Relaxed point defects in AuAgAl2O4 (P2/m)

Each is one defect in a periodic cell, named by the atoms that it adds and removes. Nearby atoms may have rearranged, and its site needn't be the most stable one. Unless it was free, the lattice is the bulk crystal's, which may come from another functional.

O in place of one Ag atom (Ag9Al20Au10O41, charge -3), loosely relaxed in r2SCAN:
80
Lattice="6.6574 2.8907 -6.1145 -1.6556 8.6721 6.1238 8.348 2.8907 6.1425" pbc="T T T"
O 6.648 2.91 -3.995
Al 5.828 4.325 -3.035
Al 10.816 4.35 -3.034
Al 8.339 5.778 -3.024
O 4.988 2.888 -2.056
O 7.443 4.351 -2.087
O 4.998 5.787 -2.056
O 7.481 7.231 -2.146
O 10.056 5.852 -2.01
Au 4.959 2.857 0.018
Ag 2.493 4.204 0.013
Ag 7.494 4.311 0.02
Au 4.983 5.772 0.016
Au 10.033 5.824 0.027
Ag 7.503 7.186 0.013
Au 5.011 8.687 -0.001
Ag 7.518 9.933 -0.002
O -0.015 2.886 2.103
O 4.995 2.91 2.095
O 7.527 4.356 2.143
O 4.993 5.796 2.088
O 9.969 5.838 2.064
O 2.534 7.236 2.132
O 5.009 8.679 2.082
O 10.002 8.68 2.115
O 2.561 10.128 2.128
O 2.53 4.351 2.163
O 7.522 7.233 2.172
O 12.519 7.235 2.205
O 7.543 10.08 2.237
O 2.54 1.521 2.32
Al 1.671 5.793 3.042
Al 6.699 11.601 2.993
Al 6.682 2.898 3.066
Al 9.197 4.339 3.078
Al 4.182 4.355 3.079
Al 6.683 5.793 3.074
Al 11.667 5.765 3.085
Al 9.174 7.227 3.084
Al 4.168 7.255 3.068
Al 1.653 8.711 3.102
Al 6.677 8.688 3.088
Al 11.672 8.666 3.101
Al 4.178 10.134 3.065
Al 9.172 10.124 3.098
Al 14.173 10.109 3.086
O 10.817 4.378 3.854
O 0.816 7.195 3.886
O 5.839 4.36 3.965
O 3.359 5.806 4.047
O 8.356 5.782 4.049
O 5.824 7.234 3.974
O 10.818 7.228 4.008
O 3.348 8.684 4.024
O 5.82 10.127 3.986
O 10.83 10.112 4.013
O 10.828 13.021 3.979
O 8.371 8.646 4.083
O 8.383 11.546 4.096
O 13.352 11.563 4.055
Ag 5.929 4.321 6.144
Au 8.384 5.747 6.149
Au 3.367 5.802 6.138
Ag 5.788 7.248 6.141
Au 8.341 8.628 6.14
Au -1.509 8.702 6.097
Au 3.161 8.727 6.14
Ag 5.784 10.082 6.12
Ag 10.848 10.111 6.149
Au 8.354 11.555 6.135
Ag 10.934 13.064 6.133
O 0.701 9.144 6.19
O 8.319 8.641 8.198
O 3.329 8.674 8.249
O 8.318 11.544 8.175
O 5.858 7.216 8.307
O 5.858 10.104 8.267
Al 5.003 8.675 9.188
Al 7.517 10.121 9.176
O 6.69 11.561 10.119

O in place of one Ag atom (Ag9Al20Au10O41, charge -2, atomic moments summing to 0.9 μB), loosely relaxed in r2SCAN:
80
Lattice="6.6574 2.8907 -6.1145 -1.6556 8.6721 6.1238 8.348 2.8907 6.1425" pbc="T T T"
O 6.652 2.894 -4.014
Al 5.83 7.206 -3.052
Al 5.824 4.317 -3.038
Al 8.338 5.751 -3.046
O 4.994 2.872 -2.069
O 7.444 4.332 -2.09
O 4.999 5.77 -2.059
O 7.481 7.215 -2.136
O 10.034 5.809 -2.029
Au 0.023 0.037 -0.003
O 2.439 1.163 0.006
Au 4.959 2.845 0.013
Ag 2.503 4.15 0.01
Ag 7.486 4.334 0.03
Au 4.986 5.756 0.015
Au 10.002 5.797 0.02
Ag 12.511 7.223 0.03
Ag 7.499 7.284 0.011
Au 5.018 8.695 0.001
O -0.015 2.872 2.098
O 4.994 2.887 2.098
O 4.99 5.777 2.089
O 9.973 5.804 2.069
O 2.527 7.221 2.144
O 5.009 8.672 2.078
O 9.995 8.672 2.104
O 2.556 10.11 2.12
O 2.524 4.328 2.165
O 7.523 4.334 2.161
O 7.524 7.227 2.159
O 12.518 7.214 2.187
O 7.532 10.106 2.191
O 2.526 1.443 2.28
Al 6.675 2.882 3.075
Al 4.173 4.332 3.075
Al 9.19 4.323 3.083
Al 11.662 5.745 3.092
Al 1.671 5.773 3.062
Al 6.68 5.779 3.076
Al 4.174 7.233 3.066
Al 9.175 7.214 3.079
Al 1.661 8.684 3.065
Al 6.68 8.675 3.07
Al 11.672 8.653 3.096
Al 4.178 10.119 3.062
Al 9.175 10.111 3.086
Al 11.668 11.55 3.083
Al 6.686 11.579 3.071
Al 9.159 13 3.078
O 10.819 4.323 3.876
O 0.821 7.207 3.942
O 5.829 4.339 3.983
O 5.827 7.224 3.969
O 10.819 7.212 3.997
O 3.361 8.671 4.03
O 5.828 10.114 3.987
O 10.829 10.1 4.008
O 10.824 13 3.992
O 3.354 5.79 4.051
O 8.353 5.773 4.051
O 8.362 8.65 4.066
O 8.382 11.528 4.095
O 13.36 11.554 4.067
Au 8.381 5.732 6.147
Au 3.325 5.813 6.134
Ag 5.839 7.22 6.138
Ag 0.838 7.424 6.123
Au 8.358 8.624 6.14
Au 3.326 8.715 6.129
Ag 5.839 10.106 6.132
Ag 10.856 10.077 6.149
Au 8.348 11.538 6.14
Ag 10.877 13.011 6.133
O 8.335 8.644 8.214
O 3.341 8.661 8.227
O 8.316 11.525 8.184
O 5.866 7.21 8.307
O 5.862 10.096 8.283
Al 7.519 10.107 9.194
O 6.691 11.551 10.161

O in place of one Al atom (Ag10Al19Au10O41, charge -1), loosely relaxed in r2SCAN:
80
Lattice="6.6574 2.8907 -6.1145 -1.6556 8.6721 6.1238 8.348 2.8907 6.1425" pbc="T T T"
O 6.259 2.903 -4.184
Al 5.85 4.315 -3.071
Al 5.835 7.212 -3.058
Al 8.329 5.703 -3.046
O 4.986 2.862 -2.072
O 7.361 4.5 -2.082
O 4.98 5.794 -2.076
O 7.475 7.253 -2.145
O 10.036 5.793 -2.027
Ag 2.487 1.456 0.04
Au 5.001 2.888 0.006
Ag 2.497 4.322 0.04
Ag 7.513 4.346 -0.022
Au 4.992 5.772 0
Au 10.006 5.783 0.036
Ag 7.496 7.226 -0.011
Ag 12.474 7.246 0.04
Au 5.001 8.66 -0.018
Au 9.971 8.71 0.054
O -0.031 2.905 2.047
O 2.644 1.611 2.094
O 5.039 2.914 2.084
O 7.532 4.33 2.137
O 4.991 5.778 2.092
O 9.983 5.785 2.12
O 4.994 8.643 2.06
O 9.937 8.696 2.141
O 2.528 4.364 2.177
O 2.513 7.224 2.172
O 7.526 7.194 2.152
O 12.445 7.257 2.193
O 7.51 10.049 2.256
Al 4.097 10.148 2.932
Al 6.685 2.882 3.049
O 6.68 10.964 3.003
Al 4.169 4.316 3.076
Al 9.172 4.329 3.085
Al 6.667 5.731 3.064
Al 1.669 5.768 3.079
Al 11.657 5.786 3.107
Al 4.148 7.209 3.073
Al 9.176 7.214 3.104
Al 6.662 8.513 3.074
Al 1.644 8.666 3.082
Al 11.683 8.67 3.106
Al 9.155 12.987 3.097
Al 9.239 10.147 3.219
O 5.845 10.055 3.863
O 5.833 4.333 3.99
O 10.807 4.331 4.036
O 0.82 7.228 3.981
O 5.805 7.194 3.996
O 10.799 7.223 4.034
O 3.385 8.694 4.036
O 10.903 10.087 4.023
O 10.888 13.032 3.97
O 3.354 5.789 4.083
O 8.333 5.771 4.058
O 8.323 8.649 4.09
O 13.366 11.568 4.056
O 8.705 11.57 4.195
Au 8.281 2.912 6.102
Au 8.344 5.78 6.135
Ag 5.835 7.24 6.146
Ag 0.796 7.286 6.143
Au 3.37 8.691 6.13
Ag 5.89 10.172 6.09
Ag 10.84 13.007 6.119
Au 8.334 8.663 6.16
Ag 10.865 10.102 6.17
Au 8.402 11.571 6.172
O 3.354 8.644 8.208
O 8.342 8.679 8.22
O 8.323 11.563 8.236
O 5.869 7.235 8.274
O 5.889 10.11 8.257
O 10.767 12.966 8.285
Al 5.034 8.681 9.184
Al 7.519 10.116 9.191
O 6.711 11.563 10.163

O in place of one Al atom (Ag10Al19Au10O41, charge -3), loosely relaxed in r2SCAN:
80
Lattice="6.6574 2.8907 -6.1145 -1.6556 8.6721 6.1238 8.348 2.8907 6.1425" pbc="T T T"
Al 5.81 7.182 -3.052
Al 10.791 4.351 -3.043
O 7.065 3.926 -2.43
O 7.464 7.36 -2.15
O 10.127 5.837 -2.065
O 4.831 2.627 -2
O 4.879 5.987 -1.997
O 7.919 4.847 -1.667
Ag 2.472 1.444 -0.007
Au 4.979 2.867 -0.016
Ag 2.494 4.345 0.007
Au 4.964 5.784 0.002
Au 10.029 5.802 0.016
Ag 7.492 7.23 -0.006
Au 4.979 8.642 -0.021
Au 9.992 8.67 0.023
Ag 12.541 7.228 0.061
Ag 7.472 4.398 0.219
O 5.086 11.197 1.886
O 0.115 3.137 2.005
O 5.003 2.91 2.079
O 5.007 5.752 2.105
O 9.935 5.762 2.102
O 2.505 7.222 2.12
O 12.295 7.218 2.097
O 4.988 8.558 2.062
O 9.948 8.674 2.096
O 7.54 10.066 2.124
O 2.484 1.474 2.167
O 7.485 4.323 2.239
O 2.561 4.386 2.151
O 7.51 7.194 2.168
Al 6.586 11.489 2.922
Al 1.632 2.976 3.001
Al 1.65 5.817 3.036
Al 6.65 8.631 3.048
Al 1.655 8.684 3.042
Al 6.644 2.877 3.087
Al 4.19 4.349 3.085
Al 9.163 4.338 3.084
Al 6.667 5.773 3.121
Al 11.714 5.808 3.081
Al 4.162 7.207 3.055
Al 9.175 7.219 3.075
Al 11.733 8.628 3.088
Al 4.143 10.147 3.054
Al 9.158 10.109 3.06
O 0.801 7.262 3.943
O 5.832 4.335 4.034
O 10.774 4.304 3.98
O 5.816 7.195 4.002
O 10.789 7.224 4.022
O 3.332 8.61 4.021
O 5.811 10.009 3.955
O 10.782 10.136 3.963
O 8.318 11.552 4.014
O 13.33 11.617 4.031
O 10.811 12.993 3.979
O 3.347 5.796 4.053
O 8.34 5.772 4.078
O 8.333 8.659 4.05
Ag 0.83 7.21 6.088
Ag 5.842 7.225 6.138
Au 3.33 8.663 6.1
Au 8.323 8.693 6.122
Ag 5.813 10.144 6.084
Ag 10.824 10.122 6.107
Au 8.312 11.584 6.093
Ag 10.835 13 6.131
Au 8.366 5.803 6.159
O 3.307 8.689 8.183
O 8.32 8.747 8.183
O 5.83 10.132 8.244
O 8.306 11.577 8.179
O 5.844 7.247 8.258
O 10.83 12.972 8.259
Al 5.001 8.663 9.171
Al 7.494 10.128 9.158
O 6.676 11.559 10.143
Au 6.689 11.498 12.195

O in place of one Al atom (Ag10Al19Au10O41, charge -2, atomic moments summing to 0.9 μB), loosely relaxed in r2SCAN:
80
Lattice="6.6574 2.8907 -6.1145 -1.6556 8.6721 6.1238 8.348 2.8907 6.1425" pbc="T T T"
Al 5.812 7.173 -3.056
Al 10.792 4.334 -3.042
O 7.485 7.361 -2.162
O 10.025 5.811 -2.081
O 4.855 2.673 -1.999
O 4.865 5.993 -1.997
O 7.334 3.597 -1.921
O 7.416 4.995 -1.82
Ag 2.47 1.452 0.007
Au 4.969 2.875 -0.009
Ag 2.492 4.349 -0.02
Au 4.969 5.809 -0.002
Au 10.004 5.796 0.009
Ag 12.521 7.222 0.049
Ag 7.493 7.284 -0.013
Au 4.986 8.659 -0.029
Au 5.004 11.512 -0.017
Ag 7.502 4.486 0.212
O 0.102 3.093 2
O 4.989 8.594 2.041
O 5.1 11.339 1.967
O 4.979 2.9 2.088
O 2.566 4.4 2.119
O 5.009 5.756 2.09
O 9.937 5.754 2.088
O 2.512 7.236 2.109
O 7.512 7.181 2.149
O 12.302 7.217 2.08
O 9.958 8.667 2.078
O 7.56 10.042 2.108
O 2.433 1.449 2.218
O 7.494 4.312 2.237
Al 6.659 11.434 2.926
Al 1.657 3.011 2.956
Al 1.655 5.833 3.024
Al 4.166 7.219 3.042
Al 6.662 8.608 3.037
Al 1.667 8.695 3.04
Al 9.181 10.09 3.05
Al 6.646 2.87 3.092
Al 4.179 4.349 3.076
Al 9.167 4.332 3.095
Al 6.665 5.761 3.112
Al 11.724 5.813 3.077
Al 9.18 7.21 3.06
Al 11.735 8.626 3.072
Al 4.159 10.172 3.062
O 0.808 7.266 3.937
O 5.826 9.967 3.944
O 5.812 4.32 4.027
O 10.788 4.314 3.975
O 3.347 5.796 4.037
O 5.817 7.185 3.986
O 10.792 7.219 4.005
O 3.342 8.623 4.016
O 8.34 8.646 4.039
O 10.794 10.131 3.951
O 8.354 11.528 4.017
O 13.335 11.616 4.033
O 10.801 12.995 3.983
O 8.337 5.769 4.072
Au 3.341 5.79 6.122
Au 8.356 5.81 6.147
Ag 0.845 7.231 6.077
Ag 5.835 7.23 6.124
Au 3.331 8.673 6.09
Au 8.326 8.681 6.114
Ag 5.817 10.141 6.091
Ag 10.824 10.125 6.094
Au 8.32 11.567 6.1
Ag 10.832 13.006 6.13
O 5.852 7.245 8.245
O 3.306 8.689 8.172
O 8.321 8.734 8.178
O 8.307 11.577 8.18
O 5.83 10.132 8.251
O 10.852 12.99 8.257
Al 5.005 8.661 9.165
Al 7.498 10.128 9.161
O 6.677 11.553 10.17

O in place of one Au atom (Ag10Al20Au9O41, charge -1), loosely relaxed in r2SCAN:
80
Lattice="6.6574 2.8907 -6.1145 -1.6556 8.6721 6.1238 8.348 2.8907 6.1425" pbc="T T T"
O 6.636 2.889 -5.5
O 6.652 2.889 -3.996
Al 5.815 4.354 -3.041
O 5.018 2.884 -2.069
O 7.48 4.325 -2.142
O 5.008 5.785 -2.072
O 10.018 5.777 -2.066
O 7.483 7.221 -2.146
Ag 2.388 1.385 -0.007
Au 4.982 2.871 0.01
Ag 2.49 4.312 -0.001
Ag 7.51 4.34 -0.004
Au 5.001 5.782 0.006
Au 10.033 5.784 0.017
Ag 7.503 7.244 0.004
Au 5.01 8.716 -0.006
O -0.008 2.879 2.076
O 5.001 2.885 2.086
O 2.525 4.332 2.15
O 7.512 4.367 2.116
O 4.991 5.782 2.081
O 9.998 5.773 2.095
O 2.532 7.222 2.142
O 4.995 8.68 2.083
O 9.996 8.662 2.089
O 2.523 1.442 2.151
O 7.524 7.233 2.154
O 12.531 7.218 2.179
O 2.536 10.116 2.151
O 7.522 10.119 2.16
Al 1.668 8.668 3.046
Al 1.676 2.887 3.055
Al 6.729 2.887 3.09
Al 4.184 4.329 3.067
Al 9.154 4.294 3.092
Al 1.671 5.784 3.058
Al 6.678 5.776 3.059
Al 11.674 5.769 3.077
Al 4.176 7.22 3.058
Al 9.174 7.212 3.075
Al 6.676 8.673 3.061
Al 11.675 8.664 3.073
Al 4.161 10.093 3.08
Al 9.178 10.108 3.065
Al 6.707 11.562 3.08
O 5.833 4.336 3.972
O 10.83 4.328 3.986
O 3.357 5.777 4.044
O 0.828 7.226 3.96
O 5.827 7.227 3.974
O 10.827 7.221 3.991
O 3.353 8.659 4.048
O 5.823 10.123 3.981
O 10.828 10.11 3.981
O 10.836 12.998 3.982
O 8.352 5.776 4.052
O 8.358 8.669 4.053
O 8.367 11.561 4.051
O 13.356 11.559 4.06
Ag 5.966 4.272 6.125
Au 8.347 5.73 6.129
Au 3.347 5.771 6.122
Ag 5.853 7.201 6.125
Ag 0.731 7.284 6.111
Au 3.323 8.656 6.125
Au 8.347 8.663 6.137
Ag 5.849 10.107 6.119
Ag 10.862 10.131 6.133
Au 8.387 11.578 6.125
Ag 10.974 13.066 6.132
O 3.331 8.662 8.2
O 8.34 8.672 8.217
O 5.855 10.078 8.24
O 8.378 11.562 8.179
O 5.87 7.212 8.276
Al 7.521 7.234 9.193
Al 5.023 8.668 9.182
Al 2.533 10.119 9.184
Al 7.499 10.152 9.215
O 6.702 11.558 10.092

O in place of one Au atom (Ag10Al20Au9O41, charge -3), loosely relaxed in r2SCAN:
80
Lattice="6.6574 2.8907 -6.1145 -1.6556 8.6721 6.1238 8.348 2.8907 6.1425" pbc="T T T"
O 6.595 2.933 -3.803
Al 5.821 4.323 -3.009
Al 10.818 4.345 -3.039
O 7.473 7.25 -2.157
O 7.496 4.416 -2.069
O 4.992 5.792 -2.086
O 10.022 5.811 -2.05
O 4.91 2.896 -1.99
Ag 2.16 1.127 -0.006
Au 4.901 2.885 0.049
Ag 2.474 4.276 0.007
Ag 7.476 4.362 0.007
Au 4.978 5.842 0.013
Au 10.03 5.796 0.022
Ag 7.481 7.223 0.01
Au 5.062 8.775 0.005
Ag 7.666 9.985 0.002
O 5.748 10.899 0.035
O -0.017 2.889 2.083
O 4.976 2.904 2.107
O 7.468 4.418 2.085
O 4.982 5.798 2.112
O 9.975 5.796 2.09
O 2.556 7.233 2.131
O 9.991 8.665 2.098
O 2.51 1.472 2.192
O 2.523 4.35 2.16
O 7.516 7.248 2.179
O 12.505 7.218 2.191
O 4.998 8.682 2.157
O 2.532 10.136 2.155
O 7.537 10.111 2.261
Al 6.694 2.9 3.049
Al 1.661 5.807 3.034
Al 1.663 8.685 3.034
Al 6.616 11.573 3.038
Al 1.669 2.903 3.074
Al 9.143 4.308 3.052
Al 4.177 4.354 3.082
Al 6.663 5.794 3.07
Al 11.655 5.766 3.104
Al 9.162 7.22 3.086
Al 4.176 7.258 3.072
Al 6.668 8.692 3.096
Al 11.667 8.662 3.078
Al 9.16 10.127 3.097
Al 4.183 10.159 3.08
O 10.797 4.334 3.946
O 0.835 7.231 3.868
O 5.83 4.346 3.984
O 5.83 7.221 4.008
O 10.804 7.229 3.998
O 10.82 10.116 3.972
O 13.336 11.557 3.996
O 10.829 13.012 3.976
O 3.356 5.795 4.056
O 8.337 5.771 4.053
O 3.332 8.684 4.058
O 8.379 8.651 4.084
O 5.837 10.091 4.061
O 8.367 11.589 4.07
Ag 5.948 4.29 6.146
Au 8.331 5.742 6.141
Au 3.38 5.763 6.134
Ag 5.855 7.229 6.133
Au 3.302 8.684 6.131
Au 8.372 8.672 6.139
Ag 5.837 10.126 6.136
Ag 10.91 10.177 6.127
Au 8.391 11.592 6.11
Ag 11.035 13.09 6.137
O 8.377 11.58 8.139
O 3.318 8.675 8.212
O 8.329 8.665 8.186
O 5.82 10.076 8.211
O 5.846 7.202 8.259
Al 7.507 7.238 9.183
Al 5.012 8.674 9.174
Al 7.488 10.164 9.229
O 6.652 11.598 9.958

O in place of one Au atom (Ag10Al20Au9O41, charge -2, atomic moments summing to 0.9 μB), loosely relaxed in r2SCAN:
80
Lattice="6.6574 2.8907 -6.1145 -1.6556 8.6721 6.1238 8.348 2.8907 6.1425" pbc="T T T"
O 6.652 2.893 -3.847
Al 5.846 4.302 -3.039
Al 8.334 5.784 -3.035
O 7.504 4.389 -2.074
O 5.007 5.774 -2.072
O 7.48 7.24 -2.138
O 4.952 2.884 -2.011
O 10.029 5.795 -2.049
Ag 2.329 1.367 0.004
Au 4.955 2.87 0.04
Ag 2.486 4.298 0.009
Ag 7.5 4.351 0.016
Au 4.993 5.78 0.009
Au 10.035 5.795 0.025
Ag 7.493 7.261 0.015
Au 4.991 8.742 0.003
Ag 7.362 10.182 0.004
O -0.007 2.883 2.091
O 4.995 2.888 2.105
O 7.496 4.38 2.108
O 4.988 5.784 2.094
O 9.99 5.781 2.096
O 2.541 7.224 2.138
O 5.001 8.676 2.104
O 9.991 8.661 2.096
O 2.522 1.459 2.184
O 2.526 4.339 2.165
O 7.522 7.232 2.166
O 12.526 7.211 2.187
O 2.541 10.125 2.151
O 7.521 10.108 2.195
Al 1.675 8.678 3.041
Al 6.714 2.882 3.072
Al 4.185 4.338 3.081
Al 9.159 4.297 3.068
Al 1.669 5.793 3.059
Al 6.675 5.777 3.07
Al 11.674 5.765 3.096
Al 4.178 7.238 3.065
Al 9.172 7.211 3.083
Al 6.677 8.673 3.083
Al 11.678 8.653 3.08
Al 4.194 10.148 3.077
Al 9.164 10.111 3.072
Al 6.641 11.565 3.076
Al 9.175 13.007 3.082
O 0.83 7.227 3.928
O 5.838 4.333 3.982
O 10.818 4.327 3.964
O 3.355 5.788 4.05
O 5.827 7.214 3.988
O 10.816 7.221 3.999
O 3.348 8.672 4.047
O 5.848 10.066 4.047
O 10.823 10.106 3.981
O 13.35 11.556 4.047
O 10.836 12.995 3.986
O 8.348 5.766 4.054
O 8.368 8.655 4.065
O 8.36 11.563 4.056
Ag 5.963 4.275 6.142
Au 8.335 5.722 6.144
Au 3.333 5.786 6.13
Ag 5.84 7.201 6.133
O -1.34 8.581 6.123
Au 3.306 8.667 6.123
Au 8.351 8.657 6.138
Ag 5.835 10.1 6.136
Ag 10.862 10.133 6.132
Au 8.389 11.583 6.11
Ag 10.997 13.081 6.14
O 8.391 11.562 8.15
O 3.322 8.661 8.205
O 8.335 8.664 8.209
O 5.838 10.061 8.225
O 5.863 7.202 8.279
Al 7.518 7.222 9.2
Al 5.016 8.661 9.184
Al 7.505 10.141 9.189
O 6.699 11.554 9.997

Ag in place of one O atom (Ag11Al20Au10O39, charge +1), loosely relaxed in r2SCAN:
80
Lattice="6.6574 2.8907 -6.1145 -1.6556 8.6721 6.1238 8.348 2.8907 6.1425" pbc="T T T"
Ag 5.854 2.842 -4.597
Al 10.835 4.347 -3.029
Al 5.745 4.507 -2.821
O 7.443 4.282 -2.193
O 7.459 7.221 -2.122
O 5.026 2.893 -2.04
O 9.993 5.775 -2.049
O 4.944 5.874 -1.977
Ag 2.654 1.552 0.016
Au 5.026 2.926 0.04
Ag 7.506 4.345 -0.039
Ag 2.477 4.36 0.03
Au 10.003 5.789 0.014
Ag 7.48 7.213 0.018
Au 10.023 8.639 0.046
Au 4.977 8.748 0.029
Ag 7.608 10.02 0.014
Au 4.97 5.833 0.081
O -0.063 2.913 2.13
O 4.97 2.898 2.095
O 7.478 4.396 2.07
O 4.97 5.773 2.126
O 9.993 5.803 2.086
O 9.978 8.667 2.123
O 2.53 1.458 2.173
O 2.508 4.335 2.165
O 2.518 7.213 2.177
O 7.498 7.238 2.158
O 4.94 8.65 2.155
O 2.51 10.102 2.24
O 7.522 10.111 2.182
O 12.493 7.249 2.264
Al 1.653 2.899 3.041
Al 6.658 2.896 2.993
Al 9.151 4.35 2.962
Al 4.161 4.325 3.099
Al 1.654 5.77 3.078
Al 6.663 5.782 3.08
Al 11.613 5.782 3.138
Al 4.157 7.174 3.098
Al 9.139 7.225 3.098
Al 1.616 8.63 3.069
Al 6.652 8.662 3.053
Al 11.616 8.704 3.124
Al 9.163 10.108 3.102
Al 6.753 11.567 3.083
Al 11.66 11.568 3.09
Al 4.093 9.941 3.346
O 0.775 7.208 3.947
O 5.793 10.174 3.944
O 5.836 4.322 3.971
O 10.784 4.318 3.981
O 8.339 5.762 4.037
O 5.813 7.229 4.015
O 10.788 7.227 4.036
O 10.795 10.13 4.031
O 10.835 13.028 3.974
O 3.339 5.752 4.084
O 8.324 8.668 4.069
O 8.353 11.566 4.062
O 13.335 11.602 4.055
O 3.284 8.57 4.153
Au -1.129 8.711 5.699
Ag 5.835 4.359 6.124
Au 8.333 8.644 6.13
Ag 5.849 10.114 6.091
Au 8.356 11.555 6.104
Ag 10.805 12.982 6.123
Au 8.333 5.735 6.151
Ag 5.851 7.215 6.161
Au 3.343 8.642 6.208
Ag 10.838 10.124 6.177
O 8.383 11.562 8.136
O 3.318 8.665 8.247
O 8.329 8.657 8.196
O 5.818 10.064 8.195
O 5.836 7.214 8.309
Al 7.494 10.104 9.087
Al 7.491 7.275 9.213
O 6.687 11.564 9.872

Ag in place of one O atom (Ag11Al20Au10O39, charge -1), loosely relaxed in r2SCAN:
80
Lattice="6.6574 2.8907 -6.1145 -1.6556 8.6721 6.1238 8.348 2.8907 6.1425" pbc="T T T"
Ag 6.552 2.896 -4.492
Al 10.847 4.34 -3.008
Al 8.333 5.796 -3.022
Al 5.823 7.228 -3.031
Al 5.783 4.379 -2.828
O 7.478 7.248 -2.104
O 7.506 4.371 -2.044
O 4.984 5.815 -1.986
O 10.033 5.794 -2.024
O 4.945 2.883 -1.936
Ag 2.498 1.425 0.033
Ag 2.482 4.328 0.043
Ag 7.508 4.367 0.015
Au 10.046 5.804 0.023
Ag 7.501 7.243 0.04
Au 5.022 8.726 0.032
Ag 7.522 10.106 0.029
Au 4.93 2.888 0.095
Au 4.986 5.815 0.084
Ag 12.602 7.185 0.063
Au 10.017 8.659 0.057
O 4.963 2.901 2.135
O 7.447 4.467 2.055
O 4.974 5.787 2.146
O 10.004 5.819 2.079
O 9.989 8.665 2.127
O 2.542 1.467 2.235
O -0.009 2.908 2.151
O 2.533 4.343 2.199
O 2.551 7.213 2.176
O 7.514 7.254 2.182
O 4.99 8.649 2.165
O 2.529 10.109 2.219
O 7.535 10.112 2.236
O 12.502 7.234 2.26
Al 9.177 4.368 2.911
Al 6.634 2.89 2.952
Al 1.656 8.658 3.048
Al 4.177 4.347 3.132
Al 1.678 5.783 3.087
Al 6.668 5.798 3.099
Al 11.659 5.772 3.121
Al 4.176 7.218 3.106
Al 9.159 7.224 3.108
Al 6.669 8.672 3.092
Al 11.651 8.663 3.118
Al 9.179 10.1 3.096
Al 11.671 11.536 3.092
Al 6.734 11.571 3.21
Al 4.125 10.072 3.292
O 10.778 4.316 3.945
O 0.792 7.22 3.91
O 5.857 4.323 3.991
O 8.352 5.759 4.033
O 5.83 7.222 4.032
O 10.796 7.217 4.033
O 10.82 10.108 4.021
O 13.358 11.574 4.032
O 10.859 13.012 3.978
O 3.354 5.784 4.101
O 3.322 8.631 4.124
O 8.36 8.66 4.081
O 5.845 10.095 4.071
O 8.395 11.563 4.077
Au 8.368 8.628 6.13
Ag 5.853 10.082 6.129
Au 8.434 11.572 6.095
Au 8.374 5.71 6.166
Ag 5.865 7.184 6.173
Au 3.331 8.651 6.19
Ag 10.882 10.133 6.172
Ag 10.972 13.065 6.169
O 8.452 11.554 8.091
O 8.354 8.628 8.188
O 3.32 8.653 8.245
O 5.793 9.979 8.167
O 5.858 7.178 8.314
Al 7.523 10.071 9.024
O 6.679 11.554 9.609
Au 6.984 11.531 11.591

Ag in place of one O atom (Ag11Al20Au10O39, charge +2, atomic moments summing to 0.8 μB), loosely relaxed in r2SCAN:
80
Lattice="6.6574 2.8907 -6.1145 -1.6556 8.6721 6.1238 8.348 2.8907 6.1425" pbc="T T T"
Ag 5.791 2.784 -4.682
Al 5.739 4.494 -2.834
O 7.436 4.267 -2.209
O 9.991 5.77 -2.051
O 7.454 7.205 -2.127
O 5.033 2.895 -2.044
O 4.95 5.867 -1.986
Ag 2.723 1.596 0.033
Au 5.046 2.938 0.038
Ag 7.509 4.349 -0.042
Ag 2.483 4.374 0.024
Au 9.993 5.778 0.013
Ag 7.476 7.212 0.014
Au 10.007 8.638 0.041
Au 4.969 8.772 0.033
Ag 7.615 10.019 0.026
Au 4.971 5.844 0.073
O -0.061 2.89 2.11
O 4.973 2.902 2.089
O 7.479 4.395 2.072
O 4.966 5.784 2.118
O 9.988 5.797 2.087
O 4.937 8.677 2.145
O 9.98 8.665 2.119
O 2.532 1.444 2.178
O 2.505 4.33 2.158
O 2.509 7.216 2.178
O 7.498 7.238 2.156
O 12.506 7.234 2.248
O 2.515 10.109 2.242
O 7.519 10.12 2.181
Al 1.656 2.892 3.036
Al 6.657 2.898 2.999
Al 9.144 4.346 2.967
Al 4.186 1.457 3.084
Al 4.158 4.328 3.092
Al 1.652 5.763 3.078
Al 6.656 5.784 3.075
Al 11.608 5.782 3.138
Al 4.149 7.177 3.095
Al 9.141 7.225 3.095
Al 1.615 8.625 3.08
Al 6.653 8.664 3.051
Al 11.621 8.703 3.118
Al 9.174 10.104 3.102
Al 6.785 11.564 3.126
Al 11.66 11.569 3.092
Al 4.086 9.948 3.363
O 5.791 10.184 3.937
O 5.829 4.328 3.969
O 10.789 4.316 3.989
O 0.776 7.202 3.967
O 5.806 7.239 4.01
O 10.795 7.228 4.031
O 10.802 10.126 4.031
O 10.833 13.03 3.973
O 3.333 5.75 4.08
O 8.336 5.764 4.051
O 8.323 8.67 4.071
O 8.368 11.559 4.082
O 13.334 11.602 4.072
O 3.285 8.569 4.157
Au -1.028 8.802 5.704
Ag 5.81 4.369 6.112
Au 8.328 8.638 6.134
Ag 5.847 10.109 6.096
Au 8.346 11.537 6.124
Ag 10.749 12.948 6.108
Au 8.332 5.743 6.152
Ag 5.841 7.218 6.157
Au 3.349 8.634 6.212
Ag 10.838 10.119 6.177
O 3.32 8.663 8.249
O 8.325 8.654 8.203
O 5.821 10.066 8.202
O 8.376 11.556 8.154
O 5.84 7.214 8.305
Al 7.487 10.104 9.106
Al 7.49 7.27 9.214
O 6.674 11.564 9.899
